Relaxed structures: Cmc21 Sr2Nb2O7(010) on I-42d CuGaSe2(110)

2 cells of Sr2Nb2O7(010) on 1 of CuGaSe2(110), with [101] along [1-11]; the film is strained by −0.1% and −3.4% in the plane and +1.4% along its normal. The learned potential PET-MAD placed the film on the substrate, for up to three pairs of terminations. DFT then relaxed up to 6 Å on each side of the interface, with the rest of the substrate held and the rest of the film rigid, and the same atoms of each slab alone.

The interface (12 Cu, 12 Ga, 16 Nb, 56 O, 24 Se and 16 Sr atoms), relaxed in r2SCAN+rVV10:
136
Lattice="6.7912 0 0 -2.1829 6.4309 0 0 0 64" pbc="T T F"
Se 3.39 2.473 7.466
Se -1.146 5.7 7.808
Ga 3.076 0.388 8.386
Cu 5.298 3.41 8.411
Cu 2.5 3.028 9.608
Ga 6.724 0.004 9.805
Se 0.098 2.423 9.82
Se 2.306 5.522 9.816
Se 3.437 2.401 11.752
Ga -1.067 3.226 11.776
Se -1.071 5.647 11.796
Cu 1.205 6.423 11.761
Se 2.343 5.639 13.739
Cu 0 0 13.755
Se 0.021 2.399 13.77
Ga 2.304 3.215 13.755
Ga 3.396 0 15.732
Se 3.435 2.424 15.748
Cu -1.091 3.215 15.732
Se -1.07 5.615 15.717
Ga 0 0 17.71
Se 0.039 2.424 17.695
Cu 2.304 3.215 17.71
Se 2.326 5.615 17.726
Cu 3.396 0 19.688
Se 3.417 2.399 19.673
Ga -1.091 3.215 19.688
Se -1.052 5.639 19.703
Cu 0 0 21.666
Se 0.021 2.399 21.681
Ga 2.304 3.215 21.666
Se 2.343 5.639 21.651
Ga 3.396 0 23.644
Cu -1.091 3.215 23.644
Se -1.07 5.615 23.629
Se 3.435 2.424 23.659
Se 0.059 2.415 25.558
Se 2.341 5.603 25.619
Ga -2.177 6.427 25.625
Cu 2.33 3.197 25.659
Ga 5.68 3.219 27.498
Se -0.987 5.632 27.592
Cu 1.282 6.427 27.581
Se 3.406 2.398 27.658
Se 0.006 2.386 29.448
Ga 2.178 3.388 29.54
Cu 4.612 6.404 29.468
Se 2.335 5.718 29.584
O 2.755 2.826 31.319
O -1.546 6.206 31.453
Sr 5.074 3.761 31.606
Sr 2.997 0.366 32.045
O 5.213 1.412 32.209
O 0.553 4.356 32.207
Nb 6.472 0.367 32.94
Nb 1.925 3.515 32.968
O 3.192 5.082 33.083
O 1.11 1.746 33.332
O 3.503 2.573 34.294
O -1.11 5.625 34.316
O 1.281 4.051 34.847
O 5.757 0.822 34.867
Nb 4.373 1.843 35.748
Nb -0.135 5.041 35.758
O 3.268 0.18 35.942
Sr 3.312 5.022 35.902
Sr 0.992 1.816 35.951
O 5.622 3.362 36.04
O 3.198 2.658 37.108
O -1.289 5.873 37.108
O 5.441 1.058 37.522
O 0.954 4.273 37.522
O 1.057 1.773 38.626
O 3.361 4.989 38.626
Sr 3.236 0.222 38.714
Sr 5.54 3.437 38.714
Nb 6.614 0.26 38.871
Nb 2.127 3.475 38.871
O 3.499 2.447 39.8
O -0.988 5.662 39.8
O 5.684 0.872 40.323
O 1.197 4.088 40.323
O 3.223 0.216 41.402
O 5.527 3.432 41.402
Nb 4.224 1.945 41.681
Nb -0.263 5.16 41.681
O 3.004 2.809 42.707
O -1.484 6.025 42.707
Sr 0.665 2.059 42.94
Sr 2.97 5.274 42.94
O 5.171 1.259 43.13
O 0.684 4.474 43.13
O 1.779 1.255 45.013
O 4.083 4.47 45.013
Sr 4.065 2.053 45.206
Sr -0.422 5.268 45.206
O -0.389 2.803 45.432
O 1.915 6.018 45.432
Nb 0.828 1.934 46.461
Nb 3.132 5.15 46.461
O 6.614 0.217 46.74
O 2.127 3.433 46.74
O 2.285 0.876 47.823
O 4.59 4.092 47.823
O 0.102 2.446 48.342
O 2.406 5.662 48.342
Nb 3.223 0.265 49.273
Nb 5.527 3.48 49.273
Sr 6.633 0.22 49.425
Sr 2.146 3.435 49.425
O 4.453 1.774 49.515
O -0.034 4.99 49.515
O 2.046 1.05 50.625
O 4.35 4.266 50.625
O -0.199 2.665 51.038
O 2.106 5.881 51.038
O 6.689 0.167 52.153
Sr 4.401 1.817 52.245
O 2.202 3.383 52.153
Sr -0.086 5.033 52.245
Nb 0.987 1.836 52.382
Nb 3.291 5.051 52.382
O 2.357 0.84 53.305
O 4.661 4.055 53.305
O 0.077 2.47 53.859
O 2.381 5.685 53.859
O 4.317 1.87 54.906
O -0.17 5.086 54.906
Nb 3.041 0.353 55.271
Nb 5.345 3.568 55.271
Sr 6.298 0.451 55.885
Sr 1.811 3.666 55.885
O 1.784 1.25 56.195
O 4.088 4.465 56.195
O -0.422 2.83 56.573
O 1.882 6.046 56.573

The strained slab of Cmc21 Sr2Nb2O7(010) alone (16 Nb, 56 O and 16 Sr atoms), relaxed in r2SCAN+rVV10:
88
Lattice="6.7912 0 0 -2.1829 6.4309 0 0 0 38.4" pbc="T T F"
O 2.994 2.819 6.691
O -1.498 6.027 6.691
O 5.204 1.222 7.082
O 0.724 4.447 7.082
Sr 2.926 0.429 7.355
Sr 5.24 3.637 7.362
Nb 6.464 0.324 8.004
Nb 1.98 3.544 8.004
O 0.938 1.854 8.364
O 3.255 5.059 8.378
O 3.469 2.458 9.425
O -1.005 5.693 9.425
O 5.757 0.833 9.968
O 1.27 4.049 9.968
Nb 4.389 1.816 10.895
Nb -0.096 5.033 10.895
Sr 1.015 1.803 11.023
Sr 3.318 5.019 11.028
O 3.308 0.155 11.128
O 5.607 3.374 11.118
O 3.208 2.652 12.236
O -1.279 5.868 12.236
O 5.451 1.052 12.649
O 0.963 4.267 12.649
Sr 3.246 0.216 13.841
O 1.067 1.767 13.753
Sr 5.55 3.432 13.841
O 3.371 4.983 13.753
Nb 6.624 0.254 13.998
Nb 2.136 3.469 13.998
O 3.509 2.441 14.928
O -0.978 5.656 14.928
O 5.694 0.867 15.451
O 1.207 4.082 15.451
O 3.233 0.21 16.529
O 5.537 3.426 16.529
Nb 4.234 1.939 16.808
Nb -0.253 5.155 16.808
O 3.013 2.804 17.834
O -1.474 6.019 17.834
Sr 0.675 2.053 18.067
Sr 2.979 5.269 18.067
O 5.181 1.253 18.257
O 0.694 4.468 18.257
O 1.789 1.249 20.14
O 4.093 4.465 20.14
Sr 4.075 2.047 20.334
Sr -0.412 5.262 20.334
O -0.379 2.797 20.559
O 1.925 6.013 20.559
Nb 0.838 1.929 21.588
Nb 3.142 5.144 21.588
O 6.624 0.212 21.868
O 2.137 3.427 21.868
O 2.295 0.871 22.951
O 4.599 4.086 22.951
O 0.112 2.441 23.47
O 2.416 5.656 23.47
Nb 3.232 0.259 24.4
Nb 5.537 3.474 24.4
Sr 6.643 0.214 24.552
O 4.463 1.769 24.643
Sr 2.156 3.43 24.552
O -0.024 4.984 24.643
O 2.056 1.045 25.752
O 4.36 4.26 25.752
O -0.189 2.66 26.165
O 2.116 5.875 26.165
O 6.699 0.162 27.281
O 2.212 3.377 27.281
Sr 4.411 1.812 27.372
Sr -0.076 5.027 27.372
Nb 0.996 1.83 27.509
Nb 3.301 5.045 27.509
O 2.367 0.834 28.432
O 4.671 4.05 28.432
O 0.087 2.464 28.986
O 2.391 5.679 28.986
O 4.327 1.864 30.033
O -0.161 5.08 30.033
Nb 3.051 0.347 30.399
Nb 5.355 3.562 30.399
Sr 6.308 0.445 31.012
Sr 1.821 3.661 31.012
O 1.794 1.244 31.322
O 4.098 4.459 31.322
O -0.412 2.825 31.7
O 1.892 6.04 31.7
